Relaxed structures from a DFT study of the hcp Ru(0001) / one sheet of graphene / hcp Ru(0001) junction

They can include metastable forms and reference structures, such as a clean host or a free molecule. Learned potentials proposed many of the starting structures, and made any amorphous part.

The stack (C32Ru130), relaxed in r2SCAN+rVV10 under constraints:
162
Lattice="9.7713 0 0 -4.8857 8.4622 0 0 0 36" pbc="T T F"
Ru 5.637 0.217 6.5
Ru 3.007 0.868 6.5
Ru 0.376 1.519 6.5
Ru 7.516 2.17 6.5
Ru 4.886 2.821 6.5
Ru 2.255 3.472 6.5
Ru -0.376 4.123 6.5
Ru 6.765 4.774 6.5
Ru 4.134 5.425 6.5
Ru 1.503 6.075 6.5
Ru -1.127 6.726 6.5
Ru -3.758 7.377 6.5
Ru 3.382 8.028 6.5
Ru 0 0 8.621
Ru 7.141 0.651 8.621
Ru 4.51 1.302 8.621
Ru 1.879 1.953 8.621
Ru -0.752 2.604 8.621
Ru 6.389 3.255 8.621
Ru 3.758 3.906 8.621
Ru 1.127 4.557 8.621
Ru -1.503 5.208 8.621
Ru 5.637 5.858 8.621
Ru 3.007 6.509 8.621
Ru 0.376 7.16 8.621
Ru -2.255 7.811 8.621
Ru 5.634 0.213 10.739
Ru 3.005 0.861 10.737
Ru 0.372 1.517 10.738
Ru 7.509 2.171 10.736
Ru 4.887 2.82 10.744
Ru 2.25 3.469 10.736
Ru -0.378 4.127 10.75
Ru 6.766 4.777 10.745
Ru 4.133 5.429 10.748
Ru 1.5 6.073 10.739
Ru -1.131 6.723 10.749
Ru -3.76 7.38 10.735
Ru 3.378 8.028 10.739
Ru 3.763 3.891 12.849
Ru 9.764 0.008 12.873
Ru 7.139 0.649 12.883
Ru 4.512 1.301 12.868
Ru 1.886 1.944 12.868
Ru -0.758 2.602 12.869
Ru 6.393 3.26 12.89
Ru 1.129 4.55 12.876
Ru -1.494 5.2 12.882
Ru 5.65 5.869 12.857
Ru 2.991 6.526 12.859
Ru 0.365 7.163 12.891
Ru -2.248 7.81 12.894
Ru 5.644 0.246 14.901
Ru 3.029 0.867 14.896
Ru 0.36 1.527 14.89
Ru 7.524 2.142 14.901
Ru 2.263 3.441 14.91
Ru 4.141 5.423 14.887
Ru 1.466 6.087 14.927
Ru -3.758 7.422 14.925
Ru 4.899 2.85 14.978
Ru -0.333 4.065 14.999
Ru 6.817 4.78 14.953
Ru -1.127 6.797 15.009
Ru 3.386 8.026 14.977
C 2.365 5.047 17.013
C 4.8 5.046 17
C 3.59 5.78 16.996
C 6.028 5.779 17.014
C 2.359 3.6 17.101
C 4.844 3.586 17.123
C -2.537 5.036 17.142
C -0.083 5.04 17.107
C -1.301 5.794 17.107
C 1.155 5.797 17.123
C -3.747 7.225 17.131
C 3.545 7.242 17.13
C 3.606 2.89 17.228
C -0.099 3.639 17.345
C -1.286 7.2 17.318
C 4.783 7.928 17.278
C 1.158 2.961 17.618
C -2.542 7.863 17.644
C 7.223 3.71 17.735
C 1.161 7.134 17.685
C -0.096 0.803 17.84
C 3.596 1.564 17.821
C 5.986 3.014 17.84
C -0.08 7.836 17.832
C 2.399 7.82 17.833
C 2.36 0.806 17.855
C 4.802 0.821 17.949
C 1.142 1.56 17.856
C 8.465 1.553 17.949
C -1.3 2.999 17.861
C 7.24 0.82 17.967
C 6.03 1.554 17.963
Ru 9.364 0.513 20.036
Ru 4.013 1.82 20.01
Ru 1.392 2.535 19.963
Ru 5.931 3.75 19.985
Ru 2.558 7.036 19.986
Ru -0.069 7.64 20.037
Ru -2.7 8.266 19.954
Ru 6.688 1.177 20.076
Ru -1.205 3.159 20.052
Ru 3.306 4.458 20.062
Ru 0.698 5.073 20.073
Ru -1.971 5.733 20.067
Ru 5.186 6.354 20.062
Ru 7.839 0.073 22.104
Ru 5.179 0.731 22.105
Ru 2.553 1.4 22.08
Ru -0.07 2.05 22.087
Ru 7.067 2.709 22.114
Ru 4.437 3.34 22.073
Ru 1.817 3.998 22.093
Ru -0.827 4.656 22.095
Ru 6.318 5.299 22.095
Ru 3.691 5.951 22.08
Ru 1.066 6.592 22.089
Ru -1.579 7.252 22.069
Ru -4.192 7.899 22.071
Ru 9.33 0.527 24.223
Ru 6.696 1.171 24.214
Ru 4.064 1.823 24.218
Ru 1.436 2.473 24.213
Ru -1.192 3.131 24.226
Ru 5.943 3.779 24.218
Ru 3.321 4.429 24.226
Ru 0.687 5.083 24.224
Ru -1.946 5.739 24.225
Ru 5.196 6.387 24.224
Ru 2.566 7.034 24.223
Ru -0.068 7.682 24.227
Ru -2.696 8.339 24.213
Ru 7.823 0.091 26.342
Ru 5.192 0.741 26.342
Ru 2.562 1.392 26.342
Ru -0.069 2.043 26.342
Ru 7.072 2.694 26.342
Ru 4.441 3.345 26.342
Ru 1.81 3.996 26.342
Ru -0.821 4.647 26.342
Ru 6.32 5.298 26.342
Ru 3.689 5.949 26.342
Ru 1.058 6.6 26.342
Ru -1.572 7.251 26.342
Ru -4.203 7.902 26.342
Ru 9.326 0.524 28.462
Ru 6.696 1.175 28.462
Ru 4.065 1.826 28.462
Ru 1.434 2.477 28.462
Ru -1.196 3.128 28.462
Ru 5.944 3.779 28.462
Ru 3.313 4.43 28.462
Ru 0.683 5.081 28.462
Ru -1.948 5.732 28.462
Ru 5.192 6.383 28.462
Ru 2.562 7.034 28.462
Ru -0.069 7.685 28.462
Ru -2.7 8.336 28.462

The stack (C32Ru130), relaxed in r2SCAN+rVV10 under constraints:
162
Lattice="9.7713 0 0 -4.8857 8.4622 0 0 0 36" pbc="T T F"
Ru 5.637 0.217 6.5
Ru 3.007 0.868 6.5
Ru 0.376 1.519 6.5
Ru 7.516 2.17 6.5
Ru 4.886 2.821 6.5
Ru 2.255 3.472 6.5
Ru -0.376 4.123 6.5
Ru 6.765 4.774 6.5
Ru 4.134 5.425 6.5
Ru 1.503 6.075 6.5
Ru -1.127 6.726 6.5
Ru -3.758 7.377 6.5
Ru 3.382 8.028 6.5
Ru 0 0 8.621
Ru 7.141 0.651 8.621
Ru 4.51 1.302 8.621
Ru 1.879 1.953 8.621
Ru -0.752 2.604 8.621
Ru 6.389 3.255 8.621
Ru 3.758 3.906 8.621
Ru 1.127 4.557 8.621
Ru -1.503 5.208 8.621
Ru 5.637 5.858 8.621
Ru 3.007 6.509 8.621
Ru 0.376 7.16 8.621
Ru -2.255 7.811 8.621
Ru 5.633 0.214 10.744
Ru 3 0.871 10.739
Ru 0.373 1.522 10.74
Ru 7.513 2.173 10.736
Ru 4.877 2.825 10.737
Ru 2.251 3.475 10.749
Ru -0.375 4.12 10.75
Ru 6.762 4.777 10.739
Ru 4.134 5.422 10.735
Ru 1.502 6.071 10.744
Ru -1.126 6.73 10.736
Ru -3.761 7.38 10.739
Ru 3.383 8.026 10.749
Ru 7.122 0.653 12.848
Ru 0.02 0.003 12.86
Ru 4.505 1.299 12.867
Ru 1.883 1.959 12.891
Ru -0.762 2.604 12.876
Ru 6.374 3.252 12.868
Ru 3.75 3.899 12.894
Ru 1.114 4.551 12.882
Ru -1.505 5.212 12.869
Ru 5.645 5.859 12.873
Ru 3.006 6.491 12.858
Ru 0.374 7.152 12.889
Ru -2.259 7.812 12.883
Ru 3.024 0.847 14.901
Ru 0.399 1.545 14.928
Ru 7.481 2.178 14.911
Ru 4.869 2.801 14.896
Ru 6.774 4.783 14.891
Ru 4.169 5.402 14.925
Ru -1.16 6.734 14.901
Ru 3.372 8.023 14.887
Ru 5.651 0.189 14.976
Ru 2.311 3.437 15.008
Ru -0.45 4.115 14.998
Ru 1.479 6.028 14.952
Ru -3.764 7.375 14.978
C 8.824 1.292 17.013
C 2.74 6.216 17.014
C 2.72 7.646 16.999
C 3.96 8.326 16.995
C 0.307 1.965 17.123
C 7.574 2.02 17.103
C 0.27 3.415 17.107
C 1.532 4.093 17.108
C 1.493 5.543 17.142
C 3.995 5.496 17.13
C 5.25 7.635 17.13
C 1.433 8.338 17.123
C 6.335 1.296 17.23
C 2.742 3.377 17.32
C -0.935 4.13 17.345
C 5.224 6.22 17.278
C 7.62 3.381 17.618
C 3.944 4.134 17.644
C 1.461 1.291 17.686
C 0.35 6.215 17.734
C 2.691 2.015 17.833
C 5.192 1.968 17.821
C 6.379 5.546 17.841
C 0.367 7.635 17.84
C -3.45 8.338 17.833
C 3.945 1.294 17.95
C 5.153 3.417 17.855
C 6.415 4.095 17.856
C -0.889 5.49 17.86
C -2.138 6.219 17.951
C -2.161 7.647 17.968
C -0.92 8.326 17.965
Ru 0.678 0.136 19.986
Ru 5.206 1.483 20.011
Ru 2.516 2.108 20.039
Ru 7.135 3.395 19.966
Ru 4.375 4.074 19.955
Ru 6.286 5.965 20.035
Ru 1.034 7.322 19.987
Ru 7.845 0.776 20.062
Ru -0.089 2.728 20.073
Ru 1.816 4.71 20.067
Ru -0.796 5.333 20.053
Ru 3.662 6.663 20.062
Ru -1.572 7.95 20.076
Ru 6.311 0.359 22.074
Ru 3.679 1.019 22.106
Ru 1.041 1.651 22.09
Ru 8.19 2.298 22.094
Ru 5.571 2.96 22.081
Ru 2.935 3.612 22.069
Ru 0.311 4.259 22.096
Ru -2.324 4.906 22.087
Ru 4.803 5.552 22.072
Ru 2.181 6.212 22.096
Ru -0.437 6.858 22.115
Ru -3.106 7.507 22.104
Ru 4.059 8.161 22.08
Ru 0.675 0.131 24.224
Ru 7.811 0.781 24.227
Ru 5.184 1.439 24.219
Ru 2.551 2.088 24.228
Ru -0.076 2.734 24.225
Ru 7.06 3.39 24.213
Ru 4.434 4.036 24.214
Ru 1.808 4.686 24.226
Ru -0.828 5.337 24.227
Ru 6.313 5.989 24.223
Ru 3.685 6.639 24.225
Ru 1.052 7.296 24.219
Ru -1.583 7.947 24.214
Ru 6.31 0.35 26.343
Ru 3.679 1.001 26.343
Ru 1.048 1.652 26.343
Ru 8.189 2.303 26.343
Ru 5.558 2.954 26.343
Ru 2.927 3.605 26.343
Ru 0.296 4.256 26.343
Ru -2.334 4.907 26.343
Ru 4.806 5.558 26.343
Ru 2.176 6.209 26.343
Ru -0.455 6.86 26.343
Ru -3.086 7.511 26.343
Ru 4.055 8.162 26.343
Ru 0.672 0.133 28.463
Ru 7.813 0.784 28.463
Ru 5.182 1.435 28.463
Ru 2.551 2.086 28.463
Ru -0.079 2.737 28.463
Ru 7.061 3.388 28.463
Ru 4.43 4.039 28.463
Ru 1.8 4.69 28.463
Ru -0.831 5.341 28.463
Ru 6.31 5.992 28.463
Ru 3.679 6.643 28.463
Ru 1.048 7.294 28.463
Ru -1.583 7.945 28.463

The stack (C32Ru130), relaxed in r2SCAN+rVV10 under constraints:
162
Lattice="9.7713 0 0 -4.8857 8.4622 0 0 0 36" pbc="T T F"
Ru 5.637 0.217 6.5
Ru 3.007 0.868 6.5
Ru 0.376 1.519 6.5
Ru 7.516 2.17 6.5
Ru 4.886 2.821 6.5
Ru 2.255 3.472 6.5
Ru -0.376 4.123 6.5
Ru 6.765 4.774 6.5
Ru 4.134 5.425 6.5
Ru 1.503 6.075 6.5
Ru -1.127 6.726 6.5
Ru -3.758 7.377 6.5
Ru 3.382 8.028 6.5
Ru 0 0 8.621
Ru 7.141 0.651 8.621
Ru 4.51 1.302 8.621
Ru 1.879 1.953 8.621
Ru -0.752 2.604 8.621
Ru 6.389 3.255 8.621
Ru 3.758 3.906 8.621
Ru 1.127 4.557 8.621
Ru -1.503 5.208 8.621
Ru 5.637 5.858 8.621
Ru 3.007 6.509 8.621
Ru 0.376 7.16 8.621
Ru -2.255 7.811 8.621
Ru 5.635 0.219 10.742
Ru 3.003 0.868 10.742
Ru 0.374 1.515 10.743
Ru 7.51 2.173 10.744
Ru 4.879 2.825 10.743
Ru 2.252 3.477 10.746
Ru -0.374 4.125 10.743
Ru 6.759 4.772 10.746
Ru 1.507 6.078 10.744
Ru -1.128 6.726 10.741
Ru -3.762 7.372 10.744
Ru 3.384 8.027 10.746
Ru 4.132 5.425 10.752
Ru 4.514 1.315 12.85
Ru 0.382 7.148 12.85
Ru -2.271 7.81 12.849
Ru 7.149 0.658 12.869
Ru 1.866 1.958 12.869
Ru -0.754 2.604 12.888
Ru 6.381 3.259 12.887
Ru 3.749 3.909 12.885
Ru 1.132 4.56 12.887
Ru -1.504 5.196 12.869
Ru 5.635 5.85 12.885
Ru 3.012 6.514 12.885
Ru 4.883 8.456 12.887
Ru 5.635 0.251 14.893
Ru 2.976 0.854 14.893
Ru 0.353 1.539 14.901
Ru 7.54 2.18 14.901
Ru 4.838 2.833 14.939
Ru -0.384 4.098 14.901
Ru 4.131 5.427 14.945
Ru 1.532 6.11 14.94
Ru -1.102 6.712 14.891
Ru -3.747 7.334 14.939
Ru 2.236 3.449 14.972
Ru 6.792 4.773 14.973
Ru 3.367 8.056 14.972
C 2.876 0.515 17.039
C 5.381 0.509 17.038
C 4.12 1.215 16.998
C -0.763 6.806 17.037
C -1.992 7.534 16.999
C 0.478 7.544 16.997
C 1.708 6.825 17.149
C 4.128 2.638 17.152
C 2.852 3.336 17.224
C 4.127 5.431 17.223
C 6.578 5.375 17.224
C -3.228 6.829 17.15
C 2.95 7.582 17.226
C 7.804 0.505 17.52
C 1.667 2.617 17.513
C -1.978 4.709 17.512
C 1.71 1.183 17.597
C 6.541 1.186 17.598
C 5.31 3.309 17.598
C 2.909 4.731 17.611
C 5.342 4.726 17.611
C -0.758 5.462 17.595
C 1.697 5.467 17.596
C 4.129 6.836 17.612
C 5.373 7.516 17.603
C 0.507 0.47 17.821
C 6.526 2.584 17.82
C 0.461 4.777 17.818
C 9.003 1.174 17.93
C 0.49 3.321 17.928
C 7.772 3.337 17.93
C -0.759 2.611 18.027
Ru 1.516 0.495 19.906
Ru 6.042 1.7 19.906
Ru 5.242 4.36 19.934
Ru 2.641 5.002 19.935
Ru -0.063 5.638 19.905
Ru 4.499 6.932 19.934
Ru 3.382 2.381 20.023
Ru -2.631 6.312 20.022
Ru 1.857 7.602 20.022
Ru -0.759 8.253 20.023
Ru 8.658 1.067 20.063
Ru 0.755 3.076 20.062
Ru -1.919 3.69 20.063
Ru 5.632 0.213 22.045
Ru 3.007 0.88 22.045
Ru 4.882 2.815 22.03
Ru 2.266 3.494 22.047
Ru 6.734 4.788 22.048
Ru 4.127 5.43 21.995
Ru 1.486 6.085 22.03
Ru -1.143 6.736 22.044
Ru -3.756 7.392 22.03
Ru 3.38 8.01 22.047
Ru 0.381 1.518 22.073
Ru 7.497 2.169 22.074
Ru -0.382 4.143 22.074
Ru 1.499 0.438 24.175
Ru 8.64 1.085 24.182
Ru 6.003 1.741 24.175
Ru 3.378 2.397 24.184
Ru 0.748 3.05 24.182
Ru -1.892 3.695 24.182
Ru 5.245 4.344 24.17
Ru 2.627 5.006 24.17
Ru -0.006 5.651 24.175
Ru -2.643 6.299 24.184
Ru 4.509 6.943 24.17
Ru 1.874 7.596 24.184
Ru -0.759 8.251 24.189
Ru 5.633 0.223 26.299
Ru 3.002 0.874 26.299
Ru 0.371 1.525 26.299
Ru 7.512 2.176 26.299
Ru 4.881 2.827 26.299
Ru 2.25 3.478 26.299
Ru -0.38 4.129 26.299
Ru 6.76 4.78 26.299
Ru 4.129 5.431 26.299
Ru 1.499 6.082 26.299
Ru -1.132 6.733 26.299
Ru -3.763 7.383 26.299
Ru 3.378 8.034 26.299
Ru 1.499 0.44 28.419
Ru 8.639 1.091 28.419
Ru 6.008 1.742 28.419
Ru 3.378 2.393 28.419
Ru 0.747 3.044 28.419
Ru -1.884 3.695 28.419
Ru 5.257 4.346 28.419
Ru 2.626 4.997 28.419
Ru -0.005 5.648 28.419
Ru -2.635 6.299 28.419
Ru 4.505 6.949 28.419
Ru 1.874 7.6 28.419
Ru -0.756 8.251 28.419

The stack (C32Ru129), relaxed in r2SCAN+rVV10 under constraints:
161
Lattice="9.7713 0 0 -4.8857 8.4622 0 0 0 36" pbc="T T F"
Ru 5.637 0.217 6.5
Ru 3.007 0.868 6.5
Ru 0.376 1.519 6.5
Ru 7.516 2.17 6.5
Ru 4.886 2.821 6.5
Ru 2.255 3.472 6.5
Ru -0.376 4.123 6.5
Ru 6.765 4.774 6.5
Ru 4.134 5.425 6.5
Ru 1.503 6.075 6.5
Ru -1.127 6.726 6.5
Ru -3.758 7.377 6.5
Ru 3.382 8.028 6.5
Ru 0 0 8.621
Ru 7.141 0.651 8.621
Ru 4.51 1.302 8.621
Ru 1.879 1.953 8.621
Ru -0.752 2.604 8.621
Ru 6.389 3.255 8.621
Ru 3.758 3.906 8.621
Ru 1.127 4.557 8.621
Ru -1.503 5.208 8.621
Ru 5.637 5.858 8.621
Ru 3.007 6.509 8.621
Ru 0.376 7.16 8.621
Ru -2.255 7.811 8.621
Ru 5.638 0.221 10.738
Ru 3.004 0.871 10.739
Ru 0.376 1.517 10.749
Ru 7.512 2.167 10.744
Ru 4.88 2.823 10.74
Ru 2.252 3.474 10.74
Ru -0.379 4.126 10.736
Ru 6.756 4.776 10.739
Ru 4.13 5.427 10.748
Ru 1.504 6.074 10.75
Ru -1.129 6.73 10.738
Ru -3.758 7.375 10.734
Ru 3.38 8.025 10.745
Ru -0.77 2.605 12.849
Ru 7.138 0.644 12.891
Ru 4.504 1.302 12.885
Ru 1.899 1.957 12.861
Ru 6.386 3.25 12.871
Ru 3.762 3.91 12.894
Ru 1.12 4.558 12.874
Ru -1.518 5.206 12.866
Ru 5.628 5.85 12.891
Ru 2.994 6.503 12.883
Ru 0.377 7.166 12.875
Ru -2.246 7.811 12.869
Ru 4.885 8.446 12.855
Ru 5.604 0.232 14.908
Ru 0.366 1.512 14.889
Ru 4.904 2.795 14.906
Ru 2.277 3.499 14.931
Ru -0.407 4.131 14.904
Ru 6.75 4.758 14.896
Ru -1.12 6.733 14.89
Ru -3.725 7.357 14.915
Ru 2.994 0.867 14.971
Ru 7.54 2.145 14.972
Ru 4.188 5.39 15.005
Ru 1.434 6.071 14.996
Ru 3.358 7.981 14.952
C -0.271 1.137 17.006
C 0.972 1.816 17.001
C 0.95 3.243 17.017
C 4.635 8.169 17.015
C 2.264 1.128 17.134
C 8.212 1.827 17.129
C 2.205 3.913 17.127
C -0.303 3.972 17.087
C 2.169 5.364 17.114
C 3.428 6.047 17.11
C -3.88 7.449 17.109
C 3.386 7.497 17.141
C -1.544 3.246 17.222
C 4.638 5.328 17.316
C 0.961 6.083 17.333
C -2.648 8.175 17.263
C -0.257 5.335 17.591
C 5.843 6.086 17.622
C 3.362 3.241 17.705
C 2.24 8.168 17.738
C 7.132 1.129 17.843
C 3.352 1.823 17.84
C 7.088 3.919 17.817
C 4.588 3.969 17.837
C -2.72 5.368 17.824
C -1.46 6.051 17.82
C -1.495 7.501 17.823
C 4.637 1.133 17.909
C 5.85 1.817 17.914
C 1.006 7.443 17.854
C 5.838 3.237 17.979
C -0.24 8.181 17.96
Ru 2.58 2.122 19.94
Ru -0.756 5.363 19.93
Ru -3.473 6.051 19.926
Ru 0.627 0.174 20.02
Ru 7.809 0.84 19.956
Ru 0.028 2.743 20.009
Ru 7.11 3.44 19.964
Ru 4.419 4.085 20.011
Ru 1.809 4.732 20.025
Ru 3.722 6.64 20.031
Ru 1.113 7.294 20.022
Ru -1.582 7.943 19.978
Ru 6.319 0.4 22.043
Ru 3.742 1.035 22.022
Ru 1.073 1.662 22.035
Ru 8.216 2.328 22.015
Ru 5.57 2.938 22.036
Ru 2.944 3.62 22.035
Ru 0.323 4.268 22.049
Ru -2.293 4.93 22.033
Ru 4.856 5.583 22.036
Ru -0.42 6.884 22.03
Ru -3.071 7.536 22.024
Ru 2.222 6.223 22.059
Ru 4.078 8.166 22.058
Ru 5.21 1.454 24.146
Ru 0.703 0.147 24.17
Ru 7.837 0.8 24.167
Ru 2.589 2.093 24.165
Ru -0.051 2.749 24.171
Ru 7.085 3.401 24.165
Ru 4.465 4.049 24.171
Ru 1.826 4.706 24.169
Ru -0.806 5.359 24.156
Ru -3.425 6.006 24.157
Ru 3.712 6.65 24.174
Ru 1.075 7.315 24.17
Ru -1.55 7.969 24.164
Ru 6.337 0.366 26.285
Ru 3.707 1.017 26.285
Ru 1.076 1.668 26.285
Ru 8.217 2.319 26.285
Ru 5.586 2.97 26.285
Ru 2.955 3.621 26.285
Ru 0.324 4.272 26.285
Ru -2.306 4.923 26.285
Ru 4.834 5.573 26.285
Ru 2.203 6.224 26.285
Ru -0.427 6.875 26.285
Ru -3.058 7.526 26.285
Ru 4.083 8.177 26.285
Ru 0.7 0.149 28.406
Ru 7.841 0.8 28.406
Ru 5.21 1.451 28.406
Ru 2.579 2.102 28.406
Ru -0.052 2.753 28.406
Ru 7.089 3.404 28.406
Ru 4.458 4.055 28.406
Ru 1.828 4.706 28.406
Ru -0.803 5.356 28.406
Ru -3.434 6.007 28.406
Ru 3.707 6.658 28.406
Ru 1.076 7.309 28.406
Ru -1.555 7.96 28.406

One of the parted halves (C32Ru65), relaxed in r2SCAN+rVV10 with the first 26 atoms held:
97
Lattice="9.7713 0 0 -4.8857 8.4622 0 0 0 36" pbc="T T F"
Ru 5.637 0.217 6.5
Ru 3.007 0.868 6.5
Ru 0.376 1.519 6.5
Ru 7.516 2.17 6.5
Ru 4.886 2.821 6.5
Ru 2.255 3.472 6.5
Ru -0.376 4.123 6.5
Ru 6.765 4.774 6.5
Ru 4.134 5.425 6.5
Ru 1.503 6.075 6.5
Ru -1.127 6.726 6.5
Ru -3.758 7.377 6.5
Ru 3.382 8.028 6.5
Ru 0 0 8.621
Ru 7.141 0.651 8.621
Ru 4.51 1.302 8.621
Ru 1.879 1.953 8.621
Ru -0.752 2.604 8.621
Ru 6.389 3.255 8.621
Ru 3.758 3.906 8.621
Ru 1.127 4.557 8.621
Ru -1.503 5.208 8.621
Ru 5.637 5.858 8.621
Ru 3.007 6.509 8.621
Ru 0.376 7.16 8.621
Ru -2.255 7.811 8.621
Ru 5.632 0.216 10.735
Ru 2.999 0.865 10.739
Ru 0.374 1.516 10.741
Ru 7.511 2.169 10.735
Ru 4.88 2.821 10.736
Ru 2.25 3.468 10.734
Ru -0.385 4.124 10.735
Ru 6.759 4.776 10.74
Ru 4.129 5.428 10.743
Ru 1.501 6.076 10.734
Ru -1.137 6.724 10.742
Ru -3.764 7.377 10.737
Ru 3.379 8.027 10.739
Ru 9.757 0.009 12.879
Ru 7.134 0.647 12.893
Ru 4.502 1.3 12.891
Ru 1.871 1.953 12.878
Ru -0.759 2.596 12.869
Ru 6.381 3.253 12.892
Ru 3.754 3.908 12.87
Ru 1.119 4.555 12.851
Ru -1.509 5.203 12.879
Ru 5.623 5.846 12.879
Ru 2.995 6.508 12.879
Ru 0.361 7.16 12.87
Ru -2.25 7.81 12.88
Ru 5.623 0.229 14.899
Ru 2.985 0.884 14.936
Ru 7.497 2.156 14.901
Ru 4.89 2.817 14.9
Ru 2.264 3.49 14.911
Ru -0.381 4.093 14.919
Ru 6.774 4.774 14.934
Ru 1.462 6.08 14.917
Ru -3.77 7.376 14.882
Ru 3.363 8.005 14.937
Ru 0.354 1.505 14.97
Ru 4.138 5.415 14.973
Ru -1.145 6.746 14.975
C 1.086 3.125 17.121
C 2.331 3.808 17.148
C -0.13 5.246 17.122
C 2.315 5.242 17.121
C 3.54 5.947 17.149
C -1.353 5.954 17.147
C -3.796 7.359 17.085
C 2.345 1.014 17.241
C 1.084 1.712 17.151
C -0.162 3.828 17.156
C -2.588 5.211 17.236
C 4.75 5.213 17.246
C 5.976 5.928 17.172
C 1.103 5.978 17.156
C -2.557 8.072 17.176
C 4.736 8.074 17.184
C -0.155 1.031 17.26
C -1.323 7.369 17.252
C 3.513 7.387 17.252
C -1.373 3.127 17.511
C 3.542 3.109 17.504
C 1.101 7.374 17.524
C 3.544 1.708 17.595
C 8.402 1.727 17.58
C 4.753 3.811 17.565
C 7.185 3.826 17.596
C -0.114 8.07 17.586
C 2.313 8.076 17.612
C 4.754 1.006 17.812
C 7.201 1.013 17.817
C 5.972 3.128 17.803
C 5.975 1.716 17.937

One of the parted halves (Ru65), relaxed in r2SCAN+rVV10 with the first 26 atoms held:
65
Lattice="9.7713 0 0 -4.8857 8.4622 0 0 0 36" pbc="T T F"
Ru 7.823 0.091 26.342
Ru 5.192 0.741 26.342
Ru 2.562 1.392 26.342
Ru -0.069 2.043 26.342
Ru 7.072 2.694 26.342
Ru 4.441 3.345 26.342
Ru 1.81 3.996 26.342
Ru -0.821 4.647 26.342
Ru 6.32 5.298 26.342
Ru 3.689 5.949 26.342
Ru 1.058 6.6 26.342
Ru -1.572 7.251 26.342
Ru -4.203 7.902 26.342
Ru 9.326 0.524 28.462
Ru 6.696 1.175 28.462
Ru 4.065 1.826 28.462
Ru 1.434 2.477 28.462
Ru -1.196 3.128 28.462
Ru 5.944 3.779 28.462
Ru 3.313 4.43 28.462
Ru 0.683 5.081 28.462
Ru -1.948 5.732 28.462
Ru 5.192 6.383 28.462
Ru 2.562 7.034 28.462
Ru -0.069 7.685 28.462
Ru -2.7 8.336 28.462
Ru 9.327 0.522 20.04
Ru 6.698 1.173 20.041
Ru 4.066 1.824 20.04
Ru 1.436 2.474 20.04
Ru -1.195 3.126 20.041
Ru 5.945 3.775 20.04
Ru 3.314 4.429 20.04
Ru 0.684 5.079 20.041
Ru -1.947 5.728 20.04
Ru 5.195 6.382 20.041
Ru 2.563 7.03 20.04
Ru -0.069 7.683 20.041
Ru -2.699 8.333 20.041
Ru 7.824 0.09 22.082
Ru 5.193 0.741 22.081
Ru 2.562 1.392 22.082
Ru -0.068 2.043 22.081
Ru 7.072 2.694 22.081
Ru 4.441 3.345 22.082
Ru 1.811 3.995 22.081
Ru -0.82 4.646 22.083
Ru 6.32 5.297 22.081
Ru 3.69 5.949 22.081
Ru 1.059 6.599 22.082
Ru -1.572 7.25 22.081
Ru -4.203 7.901 22.082
Ru 9.33 0.524 24.22
Ru 6.699 1.175 24.22
Ru 4.068 1.826 24.22
Ru 1.437 2.477 24.22
Ru -1.193 3.128 24.22
Ru 5.947 3.779 24.22
Ru 3.317 4.43 24.22
Ru 0.686 5.081 24.219
Ru -1.945 5.732 24.22
Ru 5.196 6.382 24.22
Ru 2.565 7.033 24.219
Ru -0.066 7.684 24.22
Ru -2.696 8.335 24.219
